Relaxed structures from a DFT study of N on P's site next to interstitial H in GaP (F-43m)

They can include metastable forms and reference structures, such as a clean host or a free molecule. Learned potentials proposed many of the starting structures, and made any amorphous part.

A periodic cell (Ga128HNP127, charge +1), relaxed in HSE06:
257
Lattice="-10.93 10.93 10.93 10.93 -10.93 10.93 10.93 10.93 -10.93" pbc="T T T"
P 9.561 12.294 -9.561
Ga 8.229 10.91 -8.178
P 9.584 9.551 -6.818
P 6.841 12.255 -6.821
Ga 8.2 8.194 -5.462
Ga 8.193 13.663 -5.469
Ga 5.484 10.91 -5.433
P 17.758 4.094 -4.089
P 9.564 6.83 -4.097
P 6.844 9.551 -4.078
P 4.101 12.294 -4.101
P 9.56 12.297 -4.102
P 6.826 15.023 -4.105
Ga 13.638 5.521 -2.789
Ga 8.18 5.474 -2.742
Ga 5.458 8.194 -2.726
Ga 10.92 8.214 -2.742
Ga 2.733 10.932 -2.732
Ga 8.2 10.936 -2.726
Ga 5.462 13.661 -2.732
Ga 2.734 16.393 -2.735
P 1.366 1.365 -1.367
P 4.096 4.1 -1.368
P 9.545 4.105 -1.373
P 15.045 4.148 -1.415
P 6.824 6.831 -1.362
P 12.289 6.849 -1.373
P 4.094 9.565 -1.364
P 9.563 9.57 -1.362
P 1.365 12.295 -1.366
P 6.83 12.3 -1.364
P 4.099 15.03 -1.366
P 17.693 1.361 -1.285
Ga 13.288 3.106 -0.374
Ga 0 0.002 0.001
Ga 10.919 -0.004 0.03
Ga 2.731 2.734 -0.002
Ga 8.18 2.734 -0.002
Ga 19.125 2.733 0
Ga -0.003 5.463 0.002
Ga 5.458 5.465 0.002
Ga 10.873 5.521 -0.024
Ga 2.728 8.196 0.001
Ga 8.182 8.213 -0.004
Ga -0.001 10.926 -0.001
Ga 5.46 10.934 0
Ga 2.73 13.664 -0.001
Ga 16.339 0.055 0.214
H 14.681 1.713 1.019
P 17.771 -1.376 1.407
P 12.377 -1.299 1.371
P 4.099 1.369 1.364
P 9.548 1.367 1.365
P 17.693 4.018 1.371
P 1.366 4.1 1.367
P 6.826 4.1 1.37
P 12.246 4.148 1.384
P 4.095 6.831 1.368
P 9.541 6.853 1.378
P 1.355 9.553 1.368
P 6.824 9.571 1.37
P 4.095 12.299 1.367
P 1.364 15.03 1.364
N 15.27 1.124 1.609
Ga 10.973 -2.692 2.729
Ga 2.732 0.004 2.728
Ga 8.187 -0.005 2.737
Ga 13.876 0.055 2.677
Ga 16.339 2.518 2.677
Ga 0 2.731 2.73
Ga 5.46 2.735 2.739
Ga 10.919 2.702 2.736
Ga 2.731 5.465 2.736
Ga 8.192 5.461 2.739
Ga 13.692 5.475 2.736
Ga -0.015 8.18 2.731
Ga 5.464 8.195 2.732
Ga 10.934 8.203 2.739
Ga -2.731 10.93 2.732
Ga 2.73 10.923 2.728
Ga 8.199 10.931 2.732
Ga 0 13.66 2.726
Ga 5.471 13.665 2.728
Ga 2.734 16.394 2.726
Ga 0.006 19.124 2.726
P 12.377 1.361 4.031
P 15.033 4.018 4.031
P 6.838 -4.096 4.098
P 12.302 -4.092 4.094
P 4.101 -1.359 4.092
P 9.575 -1.359 4.091
P 15.069 -1.377 4.109
P 1.368 1.37 4.098
P 6.83 1.368 4.101
P -1.373 4.093 4.094
P 4.1 4.109 4.109
P 9.573 4.094 4.096
P 1.363 6.83 4.102
P 6.83 6.834 4.106
P 12.3 6.821 4.096
P -1.37 9.557 4.098
P 4.096 9.561 4.098
P 9.56 9.564 4.106
P 1.364 12.292 4.094
P 6.833 12.298 4.098
P -1.367 15.024 4.093
P 4.102 15.03 4.094
P -4.086 17.74 4.112
P 1.37 17.761 4.093
Ga 2.728 -2.717 5.45
Ga 10.973 0.003 5.424
Ga 16.391 5.421 5.424
Ga -2.748 13.666 5.45
Ga 2.73 13.664 5.449
Ga -0.01 16.404 5.448
Ga 10.931 -5.461 5.463
Ga 8.206 -2.73 5.462
Ga 13.661 -2.729 5.461
Ga 0.006 0.006 5.468
Ga 5.464 0.001 5.467
Ga 2.733 2.736 5.466
Ga 8.201 2.731 5.466
Ga 13.662 2.733 5.463
Ga -0.005 5.463 5.463
Ga 5.463 5.48 5.482
Ga 10.932 5.462 5.469
Ga -2.736 8.188 5.462
Ga 2.733 8.197 5.469
Ga 8.194 8.2 5.474
Ga 13.663 8.193 5.466
Ga -5.466 10.93 5.467
Ga 0.004 10.923 5.46
Ga 5.469 10.925 5.455
Ga 10.915 10.931 5.482
P 12.292 -6.83 6.831
P 4.11 -4.077 6.809
P 9.563 -4.099 6.831
P 15.027 -4.096 6.828
P 1.37 -1.36 6.831
P 6.837 -1.366 6.828
P 12.301 -1.362 6.825
P 4.1 1.369 6.831
P 9.591 1.363 6.805
P 1.365 4.102 6.831
P 6.834 4.101 6.832
P 12.299 4.095 6.829
P -1.367 6.831 6.831
P 9.563 6.831 6.831
P 15.031 6.803 6.805
P -4.1 9.557 6.828
P 1.37 9.566 6.841
P 6.823 9.571 6.843
P 12.293 9.56 6.832
P -1.389 12.284 6.809
P 4.097 12.297 6.817
P -4.105 15.024 6.831
P 1.359 15.035 6.813
P 4.101 6.858 6.859
P 9.537 12.293 6.86
Ga -0.057 13.686 8.141
Ga 10.927 -8.199 8.199
Ga 8.201 -5.468 8.201
Ga 13.658 -5.463 8.196
Ga 5.471 -2.727 8.202
Ga 10.931 -2.73 8.193
Ga 2.734 0.006 8.198
Ga 8.214 0.001 8.183
Ga -0.002 2.736 8.196
Ga 5.468 2.733 8.197
Ga 10.931 2.731 8.195
Ga -2.735 5.463 8.193
Ga 2.734 5.467 8.199
Ga 8.195 5.469 8.199
Ga -5.467 8.18 8.183
Ga 0.003 8.193 8.201
Ga 5.461 8.238 8.241
Ga 10.925 8.2 8.199
Ga -8.199 10.926 8.197
Ga -2.738 10.923 8.202
Ga 2.762 10.926 8.187
Ga 8.156 10.933 8.241
Ga 5.468 13.632 8.187
Ga -5.472 13.66 8.198
P 1.316 12.279 9.515
P 9.561 -6.835 9.567
P 6.828 -4.109 9.568
P 12.292 -4.098 9.563
P 4.102 -1.362 9.562
P 9.564 -1.37 9.561
P 1.364 1.368 9.562
P 6.841 1.364 9.553
P -1.367 4.102 9.563
P 4.099 4.098 9.563
P 9.563 4.099 9.56
P -4.096 6.83 9.561
P 1.369 6.833 9.567
P 6.826 6.838 9.57
P 12.295 6.832 9.56
P -6.83 9.553 9.553
P -1.357 9.566 9.568
P 4.103 9.631 9.645
P 9.557 9.568 9.57
P -4.104 12.292 9.562
Ga 2.73 -2.716 10.928
Ga 8.198 -2.737 10.931
Ga 0 0.006 10.932
Ga 5.471 0.005 10.928
Ga -2.732 2.736 10.931
Ga 2.73 2.734 10.928
Ga 8.198 2.732 10.926
Ga -5.462 5.465 10.929
Ga 0.001 5.467 10.932
Ga 5.462 5.464 10.931
Ga 10.927 5.467 10.926
Ga -8.197 8.196 10.926
Ga -2.729 8.196 10.931
Ga 2.732 8.2 10.93
Ga 8.193 8.201 10.929
Ga -5.47 10.923 10.928
Ga 5.468 -5.455 10.96
P 4.097 -4.084 12.295
P 9.537 -4.127 12.299
P 1.364 -1.362 12.3
P 6.833 -1.366 12.294
P -1.367 1.369 12.298
P 4.096 1.365 12.294
P 9.563 1.365 12.293
P -4.089 4.109 12.298
P 1.365 4.099 12.297
P 6.83 4.096 12.293
P -6.83 6.831 12.293
P 4.101 6.834 12.299
P 9.56 6.834 12.295
P -1.339 6.858 12.299
P -9.562 9.565 12.293
P -4.1 9.561 12.294
Ga 8.156 -5.509 13.659
Ga 5.469 -2.723 13.667
Ga 2.73 0.005 13.669
Ga -0.001 2.733 13.666
Ga 5.46 2.733 13.658
Ga -2.716 5.48 13.661
Ga 2.733 5.464 13.66
Ga 8.2 5.458 13.656
Ga -5.466 8.195 13.662
Ga 5.484 8.166 13.682
P 6.823 -4.111 15.021
P 4.096 -1.366 15.031
P 1.355 1.364 15.039
P 6.824 1.363 15.022
P -1.366 4.101 15.032
P 4.094 4.096 15.028
Ga -2.732 2.731 16.399
Ga 2.728 2.732 16.396
Ga -5.459 5.46 16.39
Ga 5.458 5.458 16.398
P 4.095 1.365 17.761

A periodic cell (Ga128HNP127, net moment 1 μB), relaxed in HSE06:
257
Lattice="-10.93 10.93 10.93 10.93 -10.93 10.93 10.93 10.93 -10.93" pbc="T T T"
P 9.57 9.478 -6.906
P 6.837 12.284 -6.837
Ga 8.2 8.195 -5.475
Ga 5.467 10.928 -5.466
Ga 10.919 10.88 -5.515
Ga 8.194 13.655 -5.469
Ga 10.954 5.44 -5.43
Ga 5.447 16.397 -5.446
P 12.312 4.082 -4.073
P 4.128 6.828 -4.128
P 9.568 6.827 -4.101
P 6.836 9.559 -4.105
P 12.291 9.558 -4.107
P 4.098 12.296 -4.098
P 9.566 12.267 -4.128
P 6.829 15.025 -4.099
P 4.069 17.758 -4.069
Ga 5.466 2.736 -2.738
Ga 10.925 2.726 -2.722
Ga 16.391 2.744 -2.736
Ga 2.751 5.467 -2.75
Ga 8.199 5.467 -2.733
Ga 13.668 5.47 -2.722
Ga 5.467 8.196 -2.739
Ga 10.928 8.196 -2.733
Ga 2.729 10.936 -2.731
Ga 8.198 10.927 -2.739
Ga 5.459 13.666 -2.731
Ga 2.682 16.405 -2.683
P 6.826 1.366 -1.366
P 12.291 1.366 -1.36
P 17.753 1.38 -1.374
P 4.098 4.095 -1.368
P 9.559 4.1 -1.363
P 15.029 4.104 -1.36
P 1.376 6.828 -1.377
P 6.83 6.83 -1.367
P 12.295 6.835 -1.363
P 4.099 9.564 -1.371
P 9.564 9.565 -1.367
P 1.361 12.304 -1.361
P 6.831 12.296 -1.371
P 4.09 15.034 -1.361
P 1.291 17.755 -1.28
Ga 5.458 -0.003 0.001
Ga 10.928 -0.002 0.005
Ga 16.351 0.043 -0.014
Ga 2.728 2.725 -0.003
Ga 8.193 2.731 0.002
Ga 13.644 2.751 0.002
Ga 0.005 5.465 -0.004
Ga 5.464 5.461 -0.001
Ga 10.922 5.472 0.002
Ga 2.734 8.196 -0.004
Ga 8.196 8.199 -0.001
Ga -0.002 10.931 0.002
Ga 5.467 10.928 -0.003
Ga 2.736 13.659 0.002
Ga 2.721 19.125 0.003
Ga -0.045 16.44 0.234
P 17.707 -1.312 1.344
P 6.83 -1.365 1.367
P 12.296 -1.366 1.37
P 4.069 1.337 1.369
P 9.561 1.366 1.369
P 15.001 1.394 1.372
P 20.49 1.364 1.363
P 1.366 4.095 1.364
P 6.82 4.088 1.369
P 12.284 4.111 1.371
P 4.098 6.828 1.364
P 9.559 6.836 1.369
P 1.365 9.561 1.362
P 6.831 9.563 1.366
P -1.362 12.299 1.371
P 4.102 12.293 1.366
P 1.392 15.002 1.411
P 4.096 17.757 1.37
P 1.291 20.408 1.372
N -1.057 17.451 1.677
Ga 10.93 -2.728 2.738
Ga 2.682 -0.05 2.722
Ga 8.196 0 2.737
Ga 13.663 0.001 2.737
Ga 19.13 -0.018 2.716
Ga -0.004 2.729 2.728
Ga 5.447 2.713 2.731
Ga 10.928 2.733 2.737
Ga 16.394 2.732 2.738
Ga -2.737 5.465 2.738
Ga 2.732 5.461 2.731
Ga 8.193 5.459 2.732
Ga 13.662 5.467 2.737
Ga -0.008 8.196 2.725
Ga 5.467 8.192 2.73
Ga 10.935 8.202 2.732
Ga -2.731 10.931 2.731
Ga 2.738 10.919 2.728
Ga 8.202 10.928 2.73
Ga 5.475 13.656 2.728
Ga -2.499 16.439 2.689
Ga -0.045 18.893 2.688
Ga 0.024 13.628 2.757
Ga 2.767 16.37 2.757
P -4.013 17.755 4.024
P 6.834 -4.095 4.098
P 12.3 -4.096 4.099
P 4.09 -1.371 4.094
P 9.566 -1.356 4.109
P 15.041 -1.372 4.092
P 1.356 1.352 4.089
P 6.829 1.366 4.103
P 12.295 1.37 4.107
P -1.369 4.095 4.099
P 4.095 4.091 4.098
P 9.561 4.099 4.103
P 15.025 4.099 4.107
P -4.11 6.828 4.109
P 1.354 6.827 4.087
P 6.83 6.827 4.099
P 12.296 6.834 4.103
P -1.371 9.561 4.098
P 4.099 9.557 4.094
P 9.567 9.564 4.099
P -4.094 12.304 4.094
P 1.382 12.27 4.115
P 6.837 12.296 4.094
P -1.322 15.002 4.126
P 4.124 15.012 4.115
P 1.393 17.716 4.126
Ga 2.714 8.196 5.447
Ga -5.416 16.405 5.415
Ga 5.475 -5.46 5.471
Ga 10.934 -5.463 5.465
Ga 2.736 -2.734 5.469
Ga 8.199 -2.728 5.467
Ga 13.67 -2.73 5.461
Ga 5.459 -0.001 5.462
Ga 10.928 0.018 5.484
Ga 2.726 2.72 5.459
Ga 8.194 2.736 5.473
Ga 13.656 2.738 5.477
Ga -0.002 5.461 5.465
Ga 5.464 5.46 5.466
Ga 10.926 5.469 5.468
Ga -2.737 8.196 5.467
Ga 8.195 8.2 5.463
Ga -5.464 10.936 5.462
Ga -0.005 10.919 5.471
Ga 5.461 10.933 5.454
Ga -2.731 13.659 5.469
Ga 2.74 13.655 5.473
P 6.837 -6.826 6.832
P 4.102 -4.098 6.835
P 9.566 -4.097 6.831
P 6.831 -1.362 6.832
P 12.3 -1.364 6.831
P 4.098 1.366 6.831
P 1.365 4.091 6.828
P 6.837 4.105 6.844
P 12.286 4.109 6.846
P -1.369 6.828 6.831
P 4.071 6.826 6.804
P 9.56 6.835 6.834
P -4.104 9.564 6.832
P 1.361 9.557 6.832
P 6.823 9.572 6.817
P 12.29 9.558 6.844
P -6.831 12.296 6.831
P -1.367 12.293 6.835
P 4.102 12.292 6.835
P -4.094 15.034 6.823
P 9.566 1.395 6.861
Ga 10.934 -8.198 8.197
Ga 8.202 -5.463 8.199
Ga 5.467 -2.729 8.2
Ga 10.934 -2.731 8.197
Ga 2.729 -0.001 8.192
Ga 8.198 0.006 8.2
Ga -0.002 2.714 8.18
Ga 5.467 2.734 8.2
Ga 10.919 2.782 8.247
Ga -2.734 5.461 8.197
Ga 2.733 5.46 8.197
Ga 8.199 5.482 8.215
Ga -5.472 8.196 8.2
Ga -0.002 8.192 8.199
Ga 5.421 8.212 8.154
Ga 10.913 8.195 8.215
Ga -8.199 10.928 8.2
Ga -2.736 10.928 8.2
Ga 2.721 10.933 8.194
Ga 8.183 10.974 8.154
P 6.777 6.854 9.51
P 9.541 9.618 9.51
P 9.567 -6.831 9.563
P 6.831 -4.098 9.564
P 4.099 -1.362 9.564
P 9.564 -1.366 9.563
P 1.37 1.366 9.562
P 6.836 1.372 9.569
P -1.364 4.088 9.553
P 4.111 4.105 9.57
P 9.569 4.174 9.65
P -4.1 6.83 9.563
P 1.366 6.827 9.563
P -6.838 9.559 9.569
P -1.367 9.563 9.564
P 4.084 9.572 9.556
P -9.57 12.284 9.57
Ga 8.043 8.352 10.775
Ga 8.195 -8.195 10.928
Ga 5.467 -5.463 10.935
Ga 2.734 -2.728 10.932
Ga 8.196 -2.731 10.929
Ga 0.004 0.001 10.929
Ga 5.467 0.006 10.931
Ga -2.731 2.731 10.926
Ga 2.74 2.736 10.927
Ga 8.2 2.743 10.933
Ga -5.466 5.467 10.932
Ga 0 5.459 10.926
Ga 5.482 5.481 10.933
Ga -2.734 8.199 10.929
Ga 2.73 8.2 10.928
Ga 10.913 10.913 10.933
H 9.274 7.121 12.007
P 6.83 -6.831 12.3
P 4.098 -4.097 12.299
P 9.559 -4.102 12.292
P 1.376 -1.356 12.299
P 6.83 -1.366 12.297
P -1.364 1.367 12.294
P 4.128 1.395 12.299
P -4.096 4.1 12.292
P 1.37 4.099 12.294
P 6.917 4.174 12.302
P -1.363 6.836 12.292
P 4.101 6.835 12.293
Ga 5.482 8.195 13.646
Ga 5.464 -2.731 13.667
Ga 2.751 0.018 13.661
Ga 0.004 2.733 13.661
Ga 5.514 2.782 13.652
Ga -2.731 5.472 13.655
Ga 2.736 5.469 13.658
Ga -5.466 8.196 13.661
P 4.098 -1.364 15.033
P 1.374 1.37 15.028
P -1.362 4.111 15.017
P 4.113 4.109 15.019
Ga 2.728 -2.73 16.403
Ga 0.005 0.001 16.396
Ga 2.744 2.738 16.389
Ga -2.731 2.751 16.377
P -1.361 1.394 17.734
P 1.374 4.099 17.758

A periodic cell (Ga128HNP127, charge -1), relaxed in HSE06:
257
Lattice="-10.93 10.93 10.93 10.93 -10.93 10.93 10.93 10.93 -10.93" pbc="T T T"
P 12.292 9.564 -9.563
Ga 10.924 8.195 -8.196
Ga 8.196 10.933 -8.195
P 12.294 6.833 -6.828
P 9.562 9.564 -6.829
P 6.831 12.302 -6.829
Ga 8.196 8.194 -5.461
Ga 5.47 10.93 -5.459
Ga 5.463 16.393 -5.463
P 12.299 4.129 -4.069
P 9.563 6.823 -4.102
P 6.838 9.565 -4.089
P 4.1 12.301 -4.099
Ga 16.387 2.745 -2.724
Ga 8.191 5.462 -2.735
Ga 13.649 5.522 -2.675
Ga 5.465 8.191 -2.735
Ga 10.927 8.191 -2.734
Ga 2.739 10.932 -2.731
Ga 8.228 10.921 -2.717
Ga 5.476 13.655 -2.725
P 12.294 1.369 -1.364
P 17.758 1.372 -1.365
P 4.096 4.091 -1.372
P 9.563 4.095 -1.374
P 15.02 4.113 -1.356
P 6.826 6.826 -1.37
P 4.106 9.565 -1.364
P 9.599 9.552 -1.37
P 6.847 12.291 -1.361
P 4.1 15.029 -1.371
P 1.367 17.762 -1.369
P 12.297 6.911 -1.286
Ga 10.924 0.001 -0.002
Ga 16.395 0.001 0.001
Ga 21.854 0.002 -0.001
Ga 2.731 2.728 -0.002
Ga 8.196 2.736 -0.003
Ga 13.659 2.739 0.009
Ga 0.003 5.467 0.001
Ga 5.465 5.462 -0.006
Ga 10.927 5.463 -0.006
Ga 2.74 8.194 -0.003
Ga 8.232 8.181 -0.017
Ga 0.005 10.934 -0.004
Ga 5.489 10.92 0.011
Ga 2.739 13.661 -0.002
Ga 0.003 16.395 -0.002
Ga 10.97 10.608 0.322
P 6.833 -1.366 1.366
P 12.292 -1.366 1.367
P 17.763 -1.366 1.366
P 4.101 1.367 1.367
P 9.562 1.368 1.367
P 15.03 1.367 1.368
P 1.37 4.099 1.367
P 6.838 4.108 1.367
P 12.302 4.108 1.369
P -1.363 6.832 1.368
P 4.106 6.833 1.368
P 9.599 6.828 1.355
P 1.371 9.564 1.367
P 6.87 9.564 1.366
H 9.979 9.563 1.367
P -1.363 12.295 1.365
P 4.106 12.294 1.365
P 1.37 15.028 1.366
P 6.838 15.019 1.366
Ga 10.972 8.517 2.413
Ga 5.465 -2.732 2.734
Ga 10.924 -2.734 2.735
Ga 2.732 0.001 2.734
Ga 8.196 0.002 2.736
Ga 13.662 0.001 2.733
Ga 0.003 2.732 2.735
Ga 5.47 2.738 2.733
Ga 10.934 2.741 2.727
Ga 16.39 2.743 2.736
Ga -2.731 5.465 2.735
Ga 2.739 5.466 2.735
Ga 8.228 5.48 2.724
Ga 0.005 8.193 2.737
Ga 5.489 8.208 2.722
Ga 2.74 10.933 2.736
Ga 8.232 10.947 2.75
Ga 0.003 13.66 2.732
Ga 5.465 13.665 2.739
Ga 2.731 16.399 2.735
Ga 13.641 5.506 2.752
P 12.246 6.949 3.981
P 6.828 -4.098 4.105
P 4.1 -1.365 4.1
P 9.558 -1.367 4.107
P 15.031 -1.366 4.1
P 1.367 1.365 4.102
P 6.831 1.368 4.105
P 12.297 1.369 4.098
P -1.364 4.097 4.102
P 4.1 4.098 4.104
P 9.572 4.106 4.097
P 15.02 4.112 4.094
P -4.096 6.829 4.101
P 1.367 6.82 4.11
P 6.847 6.836 4.094
P -1.363 9.562 4.098
P 4.106 9.562 4.097
P 9.599 9.575 4.101
P 1.372 12.305 4.108
P 6.826 12.301 4.104
P -1.368 15.022 4.096
P 4.096 15.036 4.105
Ga 10.951 5.538 5.392
Ga 8.228 8.206 5.45
Ga 13.641 8.179 5.424
Ga 5.457 -5.457 5.478
Ga 10.927 -5.466 5.469
Ga 2.729 -2.724 5.472
Ga 8.185 -2.73 5.479
Ga 13.661 -2.735 5.461
Ga 0.004 -0.006 5.474
Ga 5.46 0.003 5.476
Ga 10.933 0.002 5.465
Ga -2.725 2.73 5.474
Ga 2.733 2.731 5.477
Ga 8.205 2.741 5.463
Ga 13.663 2.744 5.464
Ga 0.006 5.444 5.486
Ga 5.476 5.472 5.458
Ga -2.731 8.195 5.465
Ga 2.739 8.195 5.464
Ga 0.003 10.929 5.463
Ga 5.465 10.936 5.468
Ga -2.74 13.654 5.457
Ga 2.73 13.682 5.485
Ga 8.191 13.665 5.468
Ga -0.003 16.391 5.466
P 6.828 -6.825 6.838
P 4.09 -4.089 6.846
P 9.562 -4.096 6.838
P 15.026 -4.105 6.824
P 1.372 -1.364 6.841
P 12.3 -1.366 6.832
P -1.357 1.365 6.839
P 4.09 1.361 6.845
P 9.566 1.369 6.83
P -4.097 4.097 6.833
P 6.833 4.1 6.83
P 12.288 4.134 6.796
P -1.364 6.828 6.833
P 4.1 6.826 6.832
P 9.572 6.833 6.824
P 15.02 6.836 6.818
P -4.117 9.564 6.809
P 1.37 9.563 6.831
P 6.838 9.563 6.822
P -1.368 12.293 6.825
P 4.096 12.302 6.839
P -4.102 15.022 6.825
P 6.812 -1.367 6.854
P 1.358 4.063 6.867
Ga 10.927 -8.194 8.197
Ga 8.19 -5.457 8.206
Ga 13.66 -5.485 8.178
Ga 5.429 -2.722 8.237
Ga 10.933 -2.732 8.2
Ga 2.711 0.019 8.239
Ga 8.199 0.002 8.198
Ga 5.462 2.734 8.196
Ga 10.936 2.753 8.177
Ga -2.725 5.456 8.2
Ga 2.733 5.453 8.199
Ga 8.205 5.468 8.189
Ga 13.663 5.466 8.186
Ga -5.47 8.194 8.187
Ga 0.003 8.195 8.198
Ga 5.47 8.197 8.192
Ga 10.934 8.203 8.189
Ga -2.745 10.927 8.184
Ga 2.731 10.932 8.202
Ga 8.196 10.933 8.194
Ga -5.473 13.654 8.185
Ga -0.003 13.663 8.194
Ga 0.022 2.659 8.271
P 9.562 -6.825 9.567
P 6.823 -4.09 9.573
P 12.302 -4.108 9.555
P 4.054 -1.359 9.614
P 9.566 -1.365 9.565
P 6.834 1.369 9.561
P 12.297 1.377 9.553
P -1.358 4.091 9.566
P 4.09 4.085 9.569
P 9.566 4.1 9.561
P -4.099 6.829 9.558
P 1.367 6.828 9.565
P 6.831 6.825 9.562
P -6.83 9.562 9.563
P -1.372 9.564 9.556
P 4.101 9.563 9.563
P 9.562 9.563 9.562
P -4.102 12.295 9.558
P 1.316 1.247 9.683
Ga 8.185 -8.184 10.933
Ga 5.429 -5.426 10.941
Ga 8.196 -2.727 10.936
Ga 5.46 0.007 10.923
Ga -2.702 2.717 10.939
Ga 2.711 2.691 10.911
Ga 8.199 2.732 10.928
Ga -5.46 5.459 10.93
Ga 0.004 5.456 10.936
Ga 5.46 5.454 10.927
Ga -8.198 8.197 10.929
Ga -2.734 8.195 10.927
Ga 2.732 8.196 10.93
Ga 8.196 8.194 10.928
Ga -5.465 10.929 10.929
Ga 2.608 -2.54 11.123
P 9.558 -9.556 12.296
P 6.812 -6.809 12.296
P 4.054 -4.049 12.303
N 1.514 -1.367 12.297
P 6.826 -1.366 12.296
P 4.054 1.316 12.289
P -1.331 1.369 12.308
P 1.372 4.089 12.294
P 6.812 4.076 12.297
P -6.829 6.83 12.296
P -1.368 6.829 12.296
P 4.1 6.83 12.295
P 9.558 6.823 12.297
Ga 2.608 -0.193 13.47
Ga 5.46 -2.74 13.67
Ga 8.196 -0.006 13.657
Ga -0.003 2.734 13.669
Ga 5.429 2.693 13.652
Ga -2.734 5.461 13.666
Ga 2.729 5.458 13.654
Ga 8.185 5.451 13.66
Ga 5.465 8.196 13.662
P 1.367 1.286 14.949
P 4.054 -1.373 14.979
P 6.823 1.357 15.02
P -1.367 4.102 15.037
P 4.09 4.084 15.019
P 1.364 6.828 15.027
P 6.828 6.825 15.028
Ga 2.719 2.676 16.338
Ga -0.003 0.007 16.397
Ga 5.429 -0.011 16.356
Ga 5.457 5.452 16.387
P 4.09 1.356 17.747
P 1.369 4.069 17.731
P 1.372 -1.369 17.752
P -1.367 1.374 17.765
Ga 2.729 -0.009 19.121
P 1.364 1.364 20.491
